Relaxed point defects in Co6GeB2 (Immm)

Each is one defect in a periodic cell, named by the atoms that it adds and removes. Nearby atoms may have rearranged, and its site needn't be the most stable one. Unless it was free, the lattice is the bulk crystal's, which may come from another functional.

Mg in place of one Ge atom (B16Co48Ge7Mg, net moment 59 μB), relaxed in r2SCAN:
72
Lattice="-6.6744 -6.8448 0 -6.6744 6.8448 0 6.6744 0 -7.5772" pbc="T T T"
B -3.36 0 -6.689
B 3.36 0 -6.689
Co -1.31 -3.408 -6.209
Co 1.31 -3.408 -6.209
Co -1.31 3.408 -6.209
Co 1.31 3.408 -6.209
Co 0 -1.392 -5.769
Co 0 1.392 -5.769
Co -6.674 -1.448 -5.724
Co -6.674 1.448 -5.724
Co -3.328 -4.823 -5.598
Co -3.346 -2.022 -5.598
Co -3.346 2.022 -5.598
Co -3.328 4.823 -5.598
Co -8.676 0 -5.178
Co -4.673 0 -5.178
Co -2.039 0 -5.165
Co 2.039 0 -5.165
B 0 -3.428 -4.683
B 0 3.428 -4.683
B -3.337 -5.862 -3.789
Co -5.298 -4.723 -3.807
Co -1.376 -4.723 -3.77
Ge -3.337 -3.422 -3.789
Co -5.298 -2.122 -3.77
Co -1.376 -2.122 -3.807
B -3.337 -0.983 -3.789
Ge -6.674 0 -3.786
Ge 0 0 -3.791
B -3.337 0.983 -3.789
Co -5.298 2.122 -3.77
Co -1.376 2.122 -3.807
Ge -3.337 3.422 -3.789
Co -5.298 4.723 -3.807
Co -1.376 4.723 -3.77
B -3.337 5.862 -3.789
B -6.674 -3.428 -2.894
B -6.674 3.428 -2.894
Co -8.714 0 -2.412
Co -4.635 0 -2.412
Co -2.001 0 -2.399
Co 2.001 0 -2.399
Co -3.346 -4.823 -1.98
Co -3.328 -2.022 -1.98
Co -3.328 2.022 -1.98
Co -3.346 4.823 -1.98
Co 0 -1.448 -1.854
Co 0 1.448 -1.854
Co -6.674 -1.392 -1.808
Co -6.674 1.392 -1.808
Co -7.985 -3.408 -1.369
Co -5.364 -3.408 -1.369
Co -7.985 3.408 -1.369
Co -5.364 3.408 -1.369
B -10.035 0 -0.888
B -3.314 0 -0.888
B -6.674 -4.473 0
Ge -3.337 -3.422 0
B -6.674 -2.434 0
Co -11.358 -1.353 0
Co -1.991 -1.353 0
Co -8.642 -1.297 0
Co -4.707 -1.297 0
Ge -6.674 0 0
Mg 0 0 0
Co -8.642 1.297 0
Co -4.707 1.297 0
Co -11.358 1.353 0
Co -1.991 1.353 0
B -6.674 2.434 0
Ge -3.337 3.422 0
B -6.674 4.473 0
